Relaxed point defects in Bi4Sb2Te3 (P-3m1)

Each is one defect in a periodic cell, named by the atoms that it adds and removes. Nearby atoms may have rearranged, and its site needn't be the most stable one. Unless it was free, the lattice is the bulk crystal's, which may come from another functional.

One Te vacancy (Bi28Sb14Te20, charge +2), relaxed in r2SCAN+rVV10:
62
Lattice="-8.861 7.6738 0 -11.0762 -3.8369 0 -2.2152 3.8369 17.6964" pbc="T T T"
Te -11.075 -3.82 0.044
Te -13.245 0.009 0.037
Te -8.833 -0.025 0.038
Te -4.452 0.009 0.062
Te -15.516 3.812 0.058
Te -11.072 3.852 0.058
Te -6.677 3.86 0.099
Bi -8.856 2.436 1.926
Bi -17.847 2.64 1.936
Bi -4.314 2.607 1.944
Bi -13.256 2.586 2.046
Bi -11.15 6.398 2.049
Bi -11.079 -1.276 2.096
Bi -6.618 -1.334 2.06
Sb -15.516 1.28 3.788
Sb -11.092 1.29 3.796
Sb -6.631 1.306 3.776
Sb -2.237 1.299 3.775
Sb -17.735 5.138 3.806
Sb -13.3 5.107 3.801
Sb -8.897 5.12 3.794
Bi -8.71 0.146 5.611
Bi -8.862 7.498 5.637
Bi -13.481 0.146 5.653
Bi -4.391 0.023 5.814
Bi -11.108 3.826 5.823
Bi -15.551 3.91 5.816
Bi -6.661 3.861 5.81
Te -13.344 2.573 7.526
Te -8.895 2.575 7.523
Te -4.457 2.602 7.52
Te -11.073 6.406 7.523
Te -6.687 6.438 7.528
Te -15.522 6.466 7.502
Te -15.485 1.235 10.185
Te -11.045 1.209 10.21
Te -6.627 1.246 10.177
Te -17.714 5.113 10.171
Te -13.263 5.078 10.178
Te -8.844 5.079 10.171
Te -11.024 8.948 10.165
Bi -13.282 -0.044 11.908
Bi -15.506 3.785 11.891
Bi -11.073 3.824 11.886
Bi -6.644 3.803 11.889
Bi -17.708 7.623 11.901
Bi -13.29 7.649 11.869
Bi -8.863 7.653 11.869
Sb -11.039 6.416 13.948
Sb -6.642 6.4 13.939
Sb -13.286 2.563 13.97
Sb -8.837 2.568 13.977
Sb -4.429 2.55 13.965
Sb -19.911 6.371 13.959
Sb -15.484 6.379 13.98
Bi -11.064 1.262 15.626
Bi -13.254 5.14 15.619
Bi -8.872 5.111 15.642
Bi -4.474 5.15 15.618
Bi -17.71 5.107 15.661
Bi -15.501 8.958 15.661
Bi -11.082 8.983 15.668

One Te vacancy (Bi28Sb14Te20, charge -2), relaxed in r2SCAN+rVV10:
62
Lattice="-8.861 7.6738 0 -11.0762 -3.8369 0 -2.2152 3.8369 17.6964" pbc="T T T"
Te -13.26 -0.038 0.006
Te -4.395 -0.031 0.014
Bi -10.659 6.743 1.821
Bi -11.138 -1.65 1.951
Bi -6.624 -1.278 2.042
Bi -8.872 2.485 2.033
Bi -13.211 2.609 1.985
Bi -4.428 2.558 2.012
Bi -17.719 2.557 2.057
Sb -11.099 1.177 3.683
Sb -15.507 1.295 3.697
Sb -8.889 5.125 3.715
Sb -13.21 5.194 3.697
Sb -6.65 1.269 3.755
Sb -2.293 1.278 3.81
Sb -17.74 5.093 3.761
Bi -11.069 3.765 5.599
Bi -15.358 3.938 5.612
Bi -6.625 3.927 5.744
Bi -8.863 0.041 5.789
Bi -13.297 0.051 5.803
Bi -13.287 7.631 5.834
Bi -8.817 7.674 5.812
Te -13.3 2.603 7.44
Te -8.89 2.595 7.442
Te -11.102 -1.258 7.517
Te -4.479 2.598 7.492
Te -15.558 6.37 7.514
Te -11.085 6.352 7.466
Te -6.636 6.409 7.472
Te -11.07 8.91 10.144
Te -15.502 1.233 10.215
Te -11.058 1.293 10.209
Te -6.626 1.261 10.191
Te -13.261 5.049 10.241
Te -8.857 5.003 10.244
Te -17.705 5.051 10.162
Bi -8.886 7.638 11.825
Bi -13.302 0.039 11.883
Bi -8.897 0.062 11.88
Bi -15.546 3.793 11.908
Bi -13.307 7.666 11.899
Bi -6.749 3.775 12.054
Bi -11.096 3.985 12.145
Sb -13.289 2.517 13.943
Sb -4.381 2.544 13.936
Sb -19.885 6.302 13.877
Sb -15.491 6.372 13.929
Sb -8.911 2.475 13.978
Sb -6.653 6.355 13.975
Sb -11.049 6.489 14.002
Bi -4.467 5.132 15.618
Bi -15.509 8.965 15.65
Bi -11.344 1.015 15.728
Bi -17.714 5.12 15.677
Bi -8.939 5.109 15.707
Bi -13.271 5.206 15.664
Bi -11 9.51 15.865
Te -11.115 3.728 17.688
Te -17.734 7.65 17.674
Te -13.238 7.722 17.686
Te -8.887 7.671 17.668

One Sb vacancy (Bi28Sb13Te21, charge +3), relaxed in r2SCAN+rVV10:
62
Lattice="-8.861 7.6738 0 -11.0762 -3.8369 0 -2.2152 3.8369 17.6964" pbc="T T T"
Bi -17.723 2.55 2.026
Bi -4.44 2.535 2.042
Bi -11.088 6.408 2.047
Bi -11.012 -1.323 2.137
Bi -6.605 -1.273 2.059
Bi -13.349 2.527 2.125
Bi -8.854 2.607 2.126
Sb -11.077 1.271 3.736
Sb -6.65 1.283 3.748
Sb -2.224 1.289 3.749
Sb -13.296 5.112 3.745
Sb -15.561 1.26 3.765
Sb -17.7 5.099 3.768
Sb -8.887 5.156 3.76
Bi -13.306 0.048 5.82
Bi -8.87 0.01 5.809
Bi -4.443 0.035 5.812
Bi -15.469 3.834 5.847
Bi -11.065 3.887 5.823
Bi -6.683 3.868 5.839
Bi -8.865 7.745 5.814
Te -11.105 -1.237 7.536
Te -13.295 2.584 7.549
Te -8.902 2.575 7.53
Te -4.461 2.604 7.498
Te -15.52 6.428 7.511
Te -11.096 6.42 7.498
Te -6.66 6.42 7.515
Te -11.07 1.259 10.138
Te -17.662 5.098 10.121
Te -11.093 8.916 10.118
Te -15.517 1.246 10.178
Te -6.625 1.289 10.203
Te -13.264 5.084 10.161
Te -8.828 5.098 10.175
Bi -13.397 0.014 11.806
Bi -8.802 0.04 11.777
Bi -8.848 7.595 11.771
Bi -11.119 3.794 11.92
Bi -15.496 3.876 11.919
Bi -13.242 7.61 11.921
Bi -6.658 3.821 12.051
Sb -13.265 2.506 13.904
Sb -8.896 2.544 13.92
Sb -4.407 2.525 13.926
Sb -15.518 6.403 13.899
Sb -11.02 6.423 13.89
Sb -6.633 6.447 13.904
Bi -13.271 5.132 15.491
Bi -8.817 5.146 15.606
Bi -4.448 5.082 15.596
Bi -15.554 8.999 15.62
Bi -17.534 5.043 15.85
Bi -11.102 1.449 15.85
Bi -11.217 8.858 15.859
Te -11.086 3.819 17.61
Te -15.488 3.858 17.615
Te -13.279 7.654 17.605
Te -6.657 3.846 17.657
Te -2.243 3.833 17.657
Te -17.692 7.67 17.692
Te -8.848 7.67 17.662

One Sb vacancy (Bi28Sb13Te21, charge -3), relaxed in r2SCAN+rVV10:
62
Lattice="-8.861 7.6738 0 -11.0762 -3.8369 0 -2.2152 3.8369 17.6964" pbc="T T T"
Te -13.321 -0.009 0.025
Te -8.904 -0.011 0.043
Te -4.46 -0.021 0.042
Te -15.535 3.826 0.038
Te -11.056 3.834 0.021
Te -6.699 3.83 0.033
Te -8.896 7.637 0.034
Bi -11.123 -1.364 1.97
Bi -17.733 2.557 2.05
Bi -13.22 2.583 1.975
Bi -4.531 2.594 1.997
Bi -11.106 6.377 2.049
Bi -6.675 -1.297 2.053
Bi -8.882 2.542 2.054
Sb -15.531 1.292 3.77
Sb -11.115 1.266 3.783
Sb -6.689 1.271 3.795
Sb -2.274 1.262 3.774
Sb -17.777 5.105 3.778
Sb -13.345 5.109 3.781
Sb -8.892 5.115 3.786
Bi -11.084 3.822 5.749
Bi -13.332 0.034 5.764
Bi -8.879 0.034 5.805
Bi -4.437 0.023 5.794
Bi -15.566 3.858 5.778
Bi -6.644 3.888 5.765
Bi -8.952 7.729 5.76
Te -11.14 -1.254 7.527
Te -13.347 2.575 7.499
Te -8.905 2.575 7.52
Te -4.482 2.576 7.525
Te -15.559 6.415 7.54
Te -11.132 6.407 7.538
Te -6.717 6.415 7.528
Te -15.551 1.237 10.205
Te -8.869 5.03 10.219
Te -17.74 5.079 10.232
Te -13.297 5.054 10.241
Te -11.121 8.894 10.174
Te -11.078 1.242 10.258
Te -6.691 1.2 10.286
Bi -8.866 7.549 11.849
Bi -13.295 -0.006 11.856
Bi -15.535 3.793 11.934
Bi -13.371 7.629 11.896
Bi -6.495 3.612 12.099
Bi -11.021 4.003 12.115
Bi -18.06 7.519 12.183
Sb -6.692 6.372 13.95
Sb -13.315 2.524 13.957
Sb -8.889 2.519 13.999
Sb -4.351 2.482 14.006
Sb -15.535 6.372 13.965
Sb -11.092 6.476 13.997
Bi -20.243 6.199 14.122
Bi -13.304 5.136 15.636
Bi -4.444 5.065 15.631
Bi -11.127 1.219 15.686
Bi -17.765 5.088 15.654
Bi -8.943 5.165 15.67
Bi -15.466 8.978 15.664

One Sb vacancy (Bi28Sb13Te21, charge +1), relaxed in r2SCAN+rVV10:
62
Lattice="-8.861 7.6738 0 -11.0762 -3.8369 0 -2.2152 3.8369 17.6964" pbc="T T T"
Te -15.489 3.842 0.009
Bi -8.858 2.516 1.972
Bi -17.705 2.553 2.047
Bi -13.252 2.556 2.003
Bi -4.439 2.553 2.049
Bi -11.077 6.372 2.049
Bi -11.093 -1.267 2.065
Bi -6.636 -1.251 2.056
Sb -15.507 1.292 3.746
Sb -11.073 1.292 3.718
Sb -6.678 1.305 3.737
Sb -2.25 1.293 3.75
Sb -17.753 5.138 3.727
Sb -13.323 5.104 3.729
Sb -8.875 5.091 3.723
Bi -8.866 7.703 5.734
Bi -13.288 0.038 5.801
Bi -8.865 0.009 5.808
Bi -4.449 0.029 5.756
Bi -15.491 3.846 5.801
Bi -11.066 3.891 5.797
Bi -6.636 3.888 5.807
Te -11.111 -1.267 7.51
Te -13.313 2.599 7.521
Te -8.896 2.587 7.507
Te -4.45 2.579 7.483
Te -15.524 6.428 7.51
Te -11.108 6.44 7.473
Te -6.691 6.449 7.496
Te -15.51 1.229 10.209
Te -11.071 1.268 10.196
Te -6.631 1.283 10.239
Te -17.678 5.1 10.173
Te -13.259 5.08 10.211
Te -8.82 5.066 10.217
Te -11.081 8.913 10.193
Bi -8.854 7.551 11.847
Bi -13.381 0.037 11.89
Bi -17.651 7.694 11.854
Bi -15.493 3.84 11.955
Bi -11.092 3.788 11.984
Bi -13.244 7.616 11.968
Bi -6.641 3.799 12.084
Sb -15.535 6.387 13.942
Sb -13.259 2.517 13.955
Sb -8.89 2.519 13.971
Sb -4.38 2.539 13.976
Sb -6.657 6.446 13.964
Sb -11.03 6.459 13.952
Bi -4.451 5.126 15.643
Bi -13.275 5.152 15.605
Bi -10.864 9.09 15.65
Bi -11.091 1.088 15.686
Bi -8.859 5.103 15.657
Bi -17.786 5.194 15.701
Bi -15.487 8.972 15.664
Te -11.12 3.729 17.592
Te -15.611 3.916 17.577
Te -13.211 7.73 17.616
Te -6.657 3.846 17.68
Te -2.248 3.84 17.685
Te -8.873 7.681 17.681

One Sb vacancy (Bi28Sb13Te21, charge -1), loosely relaxed in r2SCAN+rVV10:
62
Lattice="-8.861 7.6738 0 -11.0762 -3.8369 0 -2.2152 3.8369 17.6964" pbc="T T T"
Te -4.501 0.028 0
Te -0.087 0.062 0.021
Te -15.53 3.862 0.012
Bi -11.077 -1.356 1.999
Bi -6.654 -1.305 2.023
Bi -8.848 2.464 1.992
Bi -17.71 2.554 2.049
Bi -13.205 2.593 1.972
Bi -11.114 6.354 2.034
Bi -4.503 2.556 2.065
Sb -2.311 1.311 3.736
Sb -8.925 5.128 3.725
Sb -15.542 1.317 3.754
Sb -11.095 1.309 3.763
Sb -6.697 1.283 3.787
Sb -17.786 5.133 3.754
Sb -13.36 5.125 3.769
Bi -11.042 3.803 5.728
Bi -6.625 3.857 5.727
Bi -13.278 0.009 5.758
Bi -4.405 -0.014 5.804
Bi -15.495 3.83 5.81
Bi -8.864 7.644 5.771
Bi -8.854 0.027 5.858
Te -11.146 -1.254 7.508
Te -13.338 2.589 7.51
Te -8.917 2.618 7.537
Te -4.508 2.613 7.481
Te -11.11 6.418 7.524
Te -6.723 6.431 7.519
Te -15.539 6.416 7.559
Te -15.521 1.245 10.188
Te -6.681 1.247 10.224
Te -11.083 1.252 10.189
Te -13.253 5.057 10.222
Te -11.095 8.902 10.196
Te -17.764 5.059 10.255
Te -8.795 5.129 10.331
Bi -13.327 0.023 11.833
Bi -15.491 3.831 11.936
Bi -13.251 7.598 11.911
Bi -17.706 7.686 11.866
Bi -6.609 3.795 12.053
Bi -10.956 3.886 12.05
Bi -8.899 7.82 12.186
Sb -13.274 2.51 13.944
Sb -15.519 6.396 13.943
Sb -11.104 6.388 13.938
Sb -8.887 2.463 13.983
Sb -4.29 2.513 13.988
Sb -6.673 6.398 13.952
Bi -10.265 9.394 15.005
Bi -11.135 1 15.573
Bi -13.279 5.128 15.632
Bi -4.385 5.084 15.646
Bi -17.658 5.081 15.722
Bi -8.897 5.097 15.656
Bi -15.396 8.956 15.7
Te -15.626 3.909 17.616
Te -9.006 7.772 17.551
Te -11.132 3.803 17.682
Te -13.274 7.706 17.694

One Bi vacancy (Bi27Sb14Te21, charge -3), relaxed in r2SCAN+rVV10:
62
Lattice="-8.861 7.6738 0 -11.0762 -3.8369 0 -2.2152 3.8369 17.6964" pbc="T T T"
Te -8.913 -0.011 0.002
Te -6.646 3.826 0.013
Bi -6.707 -1.322 2.062
Bi -13.24 2.494 2.052
Bi -8.881 2.523 2.073
Bi -17.736 2.587 2.087
Bi -4.393 2.555 2.082
Bi -11.051 6.464 2.058
Sb -11.09 1.172 3.714
Sb -6.657 1.286 3.749
Sb -2.083 1.373 3.694
Sb -13.296 5.132 3.721
Sb -17.829 5.17 3.709
Sb -15.493 1.283 3.767
Sb -8.873 5.131 3.761
Bi -4.182 0.104 5.576
Bi -11.159 3.635 5.603
Bi -15.7 4.036 5.616
Bi -8.811 0.024 5.812
Bi -13.3 0.076 5.837
Bi -6.644 3.865 5.788
Bi -8.914 7.676 5.815
Te -15.507 6.445 7.441
Te -11.068 -1.251 7.522
Te -13.319 2.59 7.473
Te -8.889 2.599 7.476
Te -4.449 2.581 7.486
Te -11.108 6.408 7.456
Te -6.673 6.434 7.485
Te -6.624 1.249 10.184
Te -15.469 1.25 10.192
Te -11.049 1.254 10.187
Te -17.705 5.083 10.197
Te -13.279 5.088 10.199
Te -8.837 5.087 10.217
Te -11.044 8.917 10.189
Bi -15.534 3.776 11.947
Bi -6.62 3.816 11.942
Bi -17.739 7.643 11.93
Bi -13.299 7.633 11.92
Bi -13.226 -0.065 11.96
Bi -11.097 3.845 11.968
Bi -8.853 7.632 11.961
Sb -13.293 2.549 13.935
Sb -8.844 2.558 13.938
Sb -4.409 2.555 13.945
Sb -19.915 6.399 13.95
Sb -15.497 6.389 13.93
Sb -11.069 6.397 13.938
Sb -6.653 6.371 13.952
Bi -11.077 1.291 15.672
Bi -17.652 5.071 15.732
Bi -13.294 5.121 15.672
Bi -4.449 5.108 15.673
Bi -15.511 8.959 15.662
Bi -8.958 5.084 15.751
Bi -11.065 9.034 15.754
Te -13.288 0.025 17.687
Te -15.482 3.829 17.686
Te -6.652 3.834 17.684
Te -17.727 7.679 17.682
Te -13.29 7.684 17.689

One interstitial Te atom (Bi28Sb14Te22, charge -2), loosely relaxed in r2SCAN+rVV10:
64
Lattice="-8.861 7.6738 0 -11.0762 -3.8369 0 -2.2152 3.8369 17.6964" pbc="T T T"
Te -11.071 3.852 0
Bi -6.638 -1.348 1.927
Bi -11.078 -1.213 1.924
Bi -17.829 2.625 1.931
Bi -11.108 6.434 2.047
Bi -13.348 2.542 2.06
Bi -8.785 2.536 2.053
Bi -4.44 2.512 2.079
Sb -15.749 1.371 3.629
Sb -17.746 5.16 3.617
Sb -6.663 1.077 3.693
Sb -11.076 1.313 3.735
Sb -2.093 1.386 3.678
Sb -13.332 5.089 3.741
Sb -8.917 5.133 3.712
Bi -13.575 0.33 5.565
Bi -4.146 0.07 5.733
Bi -6.795 3.505 5.67
Bi -11.127 3.893 5.76
Bi -15.646 4.021 5.787
Bi -8.668 7.61 5.802
Bi -9.205 -0.118 5.903
Te -6.576 5.877 7.345
Te -11.752 -0.961 7.38
Te -4.496 2.604 7.371
Te -13.425 2.691 7.432
Te -15.051 6.605 7.396
Te -8.997 2.459 7.521
Te -10.927 6.466 7.531
Te -17.953 5.129 7.718
Te -15.436 1.247 10.212
Te -6.625 1.231 10.19
Te -11.035 1.263 10.213
Te -13.209 5.049 10.23
Te -8.767 5.088 10.208
Te -11.021 8.919 10.244
Te -17.568 5.125 10.726
Bi -10.984 3.79 11.949
Bi -6.594 3.786 11.934
Bi -13.262 7.629 11.916
Bi -13.243 -0.031 11.959
Bi -8.849 0.132 12.089
Bi -15.306 3.708 12.081
Bi -8.885 7.599 12.071
Sb -4.386 2.545 13.935
Sb -6.621 6.359 13.922
Sb -13.178 2.538 14.016
Sb -8.787 2.626 14.025
Sb -19.918 6.404 13.963
Sb -15.469 6.4 13.961
Sb -11.096 6.39 13.974
Bi -17.714 5.097 15.634
Bi -11.008 1.282 15.718
Bi -13.321 5.121 15.712
Bi -4.418 5.111 15.665
Bi -8.835 5.197 15.712
Bi -15.419 8.944 15.685
Bi -11.077 8.941 15.685
Te -13.352 0.049 17.621
Te -15.532 3.839 17.645
Te -17.701 7.589 17.637
Te -11.016 3.883 17.666
Te -6.632 3.874 17.655
Te -8.863 7.691 17.672

One interstitial Sb atom (Bi28Sb15Te21, charge +1), loosely relaxed in r2SCAN+rVV10:
64
Lattice="-8.861 7.6738 0 -11.0762 -3.8369 0 -2.2152 3.8369 17.6964" pbc="T T T"
Te -13.263 -0.045 0.022
Te -4.487 -0.031 0.018
Te -6.628 3.885 0.022
Sb -8.844 -2.628 0.194
Bi -4.425 2.544 2.022
Bi -13.223 2.506 2.118
Bi -8.836 2.611 2.111
Bi -11.129 6.359 2.145
Bi -11.148 -1.253 2.218
Bi -6.575 -1.246 2.238
Bi -17.705 2.461 2.246
Sb -15.484 1.245 3.822
Sb -6.643 1.318 3.824
Sb -2.269 1.257 3.827
Sb -11.029 1.275 3.856
Sb -17.736 5.104 3.921
Sb -13.33 5.063 3.87
Sb -8.895 5.141 3.871
Bi -8.854 0.017 5.861
Bi -4.451 0.015 5.878
Bi -13.262 0.056 5.873
Bi -15.576 3.862 5.876
Bi -11.072 3.873 5.929
Bi -6.632 3.883 5.901
Bi -8.858 7.755 5.86
Te -11.112 -1.214 7.604
Te -13.302 2.581 7.584
Te -8.873 2.591 7.573
Te -4.432 2.575 7.564
Te -15.539 6.409 7.597
Te -11.109 6.441 7.569
Te -6.694 6.41 7.61
Te -17.835 5.189 10.039
Te -15.433 1.291 10.101
Te -6.633 1.285 10.138
Te -13.276 5.13 10.114
Te -8.871 5.078 10.09
Te -11.114 8.936 10.137
Te -11.076 1.3 10.157
Bi -15.587 3.908 11.77
Bi -6.601 3.875 11.804
Bi -8.896 7.625 11.764
Bi -13.286 -0.016 11.861
Bi -8.887 0.012 11.856
Bi -11.11 3.872 11.87
Bi -13.323 7.675 11.867
Sb -13.563 2.705 13.724
Sb -8.7 2.649 13.823
Sb -6.688 6.441 13.814
Sb -4.4 2.586 13.861
Sb -19.907 6.283 13.871
Sb -15.538 6.43 13.852
Sb -11.076 6.407 13.865
Bi -11.164 1.377 14.961
Bi -17.671 5.09 15.624
Bi -13.33 5.189 15.575
Bi -8.873 5.2 15.606
Bi -4.545 5.162 15.555
Bi -15.453 8.989 15.604
Bi -11.116 8.961 15.624
Te -2.577 3.712 17.649
Te -11.105 4.139 17.612
Te -17.37 7.494 17.656
Te -13.266 7.644 17.688

One interstitial Sb atom (Bi28Sb15Te21, charge +3), loosely relaxed in r2SCAN+rVV10:
64
Lattice="-8.861 7.6738 0 -11.0762 -3.8369 0 -2.2152 3.8369 17.6964" pbc="T T T"
Te -13.298 -0.02 0.004
Te -6.681 3.846 0.004
Te -11.09 3.851 0.007
Bi -6.574 -1.309 1.948
Bi -11.083 -1.286 1.997
Bi -17.718 2.544 2.03
Bi -8.919 2.524 1.964
Bi -13.268 2.555 2.045
Bi -4.456 2.61 1.971
Bi -11.057 6.412 2.002
Sb -11.095 1.249 3.728
Sb -15.522 1.291 3.737
Sb -6.675 1.271 3.669
Sb -2.269 1.318 3.703
Sb -17.694 5.147 3.69
Sb -13.276 5.136 3.717
Sb -8.889 5.091 3.693
Bi -8.857 7.73 5.382
Bi -13.386 0.071 5.738
Bi -8.803 0.056 5.716
Bi -4.51 0.11 5.713
Bi -11.044 3.764 5.734
Bi -6.641 3.785 5.683
Bi -15.439 3.976 5.715
Te -11.154 6.392 7.35
Te -6.615 6.403 7.321
Te -11.097 -1.217 7.368
Te -13.316 2.605 7.48
Te -8.863 2.577 7.475
Te -4.476 2.596 7.496
Te -15.533 6.461 7.498
Sb -8.86 7.664 8.864
Te -15.46 1.246 10.198
Te -6.621 1.233 10.216
Te -11.073 1.258 10.217
Te -13.268 5.052 10.191
Te -8.836 5.04 10.315
Te -17.643 5.12 10.347
Te -11.11 8.955 10.364
Bi -13.291 0.059 12.015
Bi -8.892 0.084 11.968
Bi -15.422 3.736 11.984
Bi -11.136 3.791 11.974
Bi -6.544 3.773 11.961
Bi -13.351 7.541 11.977
Bi -8.855 7.636 12.33
Sb -4.414 2.543 13.955
Sb -13.26 2.567 14.023
Sb -8.849 2.592 13.966
Sb -19.912 6.42 14.004
Sb -15.522 6.375 13.977
Sb -11.103 6.363 14.002
Sb -6.589 6.357 13.993
Bi -15.531 8.961 15.646
Bi -11.019 1.327 15.741
Bi -17.737 5.103 15.698
Bi -8.85 5.131 15.699
Bi -4.398 5.063 15.727
Bi -13.362 5.152 15.746
Bi -11.08 8.966 15.671
Te -11.077 3.837 17.693
Te -6.64 3.852 17.685
Te -22.125 7.66 17.689
Te -17.712 7.657 17.685

One interstitial Sb atom (Bi28Sb15Te21, charge -1), loosely relaxed in r2SCAN+rVV10:
64
Lattice="-8.861 7.6738 0 -11.0762 -3.8369 0 -2.2152 3.8369 17.6964" pbc="T T T"
Bi -11.079 -1.275 1.942
Bi -6.689 -1.326 1.959
Bi -13.348 2.548 1.962
Bi -4.444 2.513 1.963
Bi -17.785 2.591 1.959
Bi -8.907 2.568 2.013
Bi -11.137 6.412 2.019
Sb -15.614 1.246 3.617
Sb -17.754 5.137 3.639
Sb -6.71 1.218 3.686
Sb -11.182 1.329 3.654
Sb -2.186 1.348 3.671
Sb -13.362 5.116 3.72
Sb -8.925 5.168 3.698
Bi -9.018 0.146 5.642
Bi -4.357 0.117 5.561
Bi -15.605 3.76 5.631
Bi -13.41 0.131 5.701
Bi -6.726 3.778 5.658
Bi -11.147 3.877 5.685
Bi -8.818 7.722 5.712
Te -10.991 6.483 7.34
Te -11.28 -1.158 7.407
Te -4.491 2.669 7.367
Te -6.69 6.271 7.402
Te -8.935 2.578 7.455
Te -13.385 2.661 7.453
Sb -16.798 5.777 7.46
Te -14.321 6.737 8.063
Te -15.537 1.214 10.21
Te -11.07 1.206 10.181
Te -8.87 5.058 10.206
Te -11.105 8.858 10.196
Te -6.673 1.306 10.257
Te -13.183 4.929 10.441
Te -17.735 5.041 10.408
Bi -13.313 -0.092 11.884
Bi -10.996 3.653 12.014
Bi -6.708 3.766 11.978
Bi -17.733 7.646 12.017
Bi -13.317 7.598 11.993
Bi -8.928 7.561 11.975
Bi -15.492 3.687 12.052
Sb -4.427 2.544 13.939
Sb -19.962 6.384 13.943
Sb -15.532 6.363 13.948
Sb -13.29 2.492 13.969
Sb -8.828 2.533 14.045
Sb -11.125 6.368 13.951
Sb -6.691 6.369 13.965
Bi -17.78 5.084 15.639
Bi -11.107 8.913 15.644
Bi -11.097 1.221 15.694
Bi -13.319 5.069 15.652
Bi -8.897 5.132 15.705
Bi -4.465 5.094 15.655
Bi -15.48 8.912 15.674
Te -6.688 3.818 17.645
Te -17.747 7.659 17.641
Te -15.561 3.827 17.666
Te -2.277 3.845 17.66
Te -11.11 3.871 17.67
Te -13.304 7.669 17.681
Te -8.903 7.673 17.664

One interstitial Bi atom (Bi29Sb14Te21, charge +5), relaxed in r2SCAN+rVV10:
64
Lattice="-8.861 7.6738 0 -11.0762 -3.8369 0 -2.2152 3.8369 17.6964" pbc="T T T"
Te -11.042 -3.802 0.007
Te -6.629 3.788 0.004
Te -11.097 3.86 0.034
Bi -6.658 -1.288 1.265
Bi -11.039 -1.194 1.96
Bi -17.732 2.502 1.992
Bi -13.333 2.465 2.037
Bi -4.319 2.472 1.987
Bi -8.884 2.647 2.02
Bi -11.001 6.407 1.992
Sb -15.584 1.205 3.783
Sb -11.083 1.304 3.799
Sb -2.136 1.271 3.811
Sb -6.626 1.616 3.8
Sb -18.018 4.953 3.812
Sb -13.051 4.968 3.783
Sb -8.887 5.148 3.812
Bi -15.527 6.417 4.449
Bi -13.29 0.052 5.741
Bi -4.098 0.212 5.948
Bi -11.089 3.877 5.926
Bi -15.495 3.454 5.974
Bi -6.681 3.832 5.982
Bi -8.857 7.692 5.994
Bi -9.177 0.21 6.114
Te -15.564 6.393 7.529
Te -13.271 2.492 7.648
Te -4.391 2.656 7.64
Te -11.24 -1.226 7.679
Te -11.095 6.377 7.726
Te -6.677 6.409 7.735
Te -8.896 2.646 7.786
Te -6.643 1.193 10.141
Te -17.703 5.157 10.14
Te -15.49 1.232 10.18
Te -11.071 1.281 10.208
Te -13.278 5.086 10.163
Te -8.79 5.112 10.2
Te -11.077 8.934 10.201
Bi -15.518 3.82 11.8
Bi -13.3 -0.025 11.889
Bi -8.895 0.014 11.889
Bi -6.601 3.735 11.886
Bi -11.032 3.859 11.877
Bi -13.306 7.638 11.875
Bi -8.847 7.683 11.853
Sb -13.272 2.616 13.889
Sb -8.844 2.569 13.914
Sb -4.398 2.555 13.945
Sb -6.625 6.344 13.873
Sb -19.953 6.368 13.944
Sb -15.541 6.38 13.894
Sb -11.076 6.43 13.906
Bi -11.108 1.286 15.537
Bi -17.752 5.028 15.546
Bi -13.345 5.195 15.551
Bi -8.876 5.179 15.555
Bi -4.36 5.164 15.562
Bi -15.498 8.927 15.554
Bi -11.078 8.947 15.704
Te -6.616 3.838 17.622
Te -11.128 3.882 17.642
Te -17.708 7.611 17.635
Te -15.512 3.845 17.675

One interstitial Bi atom (Bi29Sb14Te21, charge +3), loosely relaxed in r2SCAN+rVV10:
64
Lattice="-8.861 7.6738 0 -11.0762 -3.8369 0 -2.2152 3.8369 17.6964" pbc="T T T"
Te -13.295 -0.016 0.004
Te -6.677 3.846 0.008
Te -11.086 3.852 0.006
Bi -6.57 -1.307 1.942
Bi -11.082 -1.288 1.995
Bi -17.717 2.546 2.028
Bi -8.921 2.525 1.961
Bi -13.268 2.554 2.043
Bi -4.457 2.613 1.964
Bi -11.056 6.412 2.001
Sb -11.096 1.246 3.722
Sb -15.525 1.294 3.729
Sb -6.675 1.274 3.655
Sb -2.264 1.316 3.702
Sb -17.695 5.146 3.692
Sb -13.272 5.137 3.71
Sb -8.888 5.095 3.696
Bi -8.857 7.733 5.372
Bi -13.394 0.074 5.731
Bi -8.794 0.061 5.706
Bi -4.514 0.109 5.702
Bi -11.041 3.759 5.726
Bi -6.641 3.783 5.678
Bi -15.434 3.975 5.707
Te -11.198 6.367 7.345
Te -6.572 6.38 7.319
Te -11.098 -1.168 7.362
Te -13.313 2.605 7.475
Te -8.86 2.579 7.472
Te -4.48 2.594 7.49
Te -15.531 6.462 7.491
Bi -8.865 7.667 8.864
Te -6.623 1.231 10.221
Te -15.461 1.25 10.205
Te -11.078 1.253 10.221
Te -13.269 5.049 10.203
Te -8.837 4.984 10.319
Te -17.602 5.142 10.354
Te -11.16 8.978 10.366
Bi -13.294 0.061 12.02
Bi -8.895 0.086 11.973
Bi -15.418 3.736 11.997
Bi -11.139 3.785 11.982
Bi -6.541 3.768 11.966
Bi -13.358 7.541 11.987
Bi -8.85 7.634 12.339
Sb -4.413 2.541 13.965
Sb -13.258 2.568 14.036
Sb -8.846 2.595 13.973
Sb -19.913 6.417 14.003
Sb -15.526 6.374 13.985
Sb -11.101 6.365 13.997
Sb -6.595 6.359 13.993
Bi -15.53 8.961 15.649
Bi -11.016 1.328 15.745
Bi -17.737 5.103 15.7
Bi -8.852 5.134 15.7
Bi -4.391 5.063 15.732
Bi -13.362 5.152 15.749
Bi -11.082 8.964 15.672
Te -11.077 3.838 17.694
Te -6.641 3.851 17.685
Te -22.128 7.661 17.685
Te -17.716 7.656 17.687
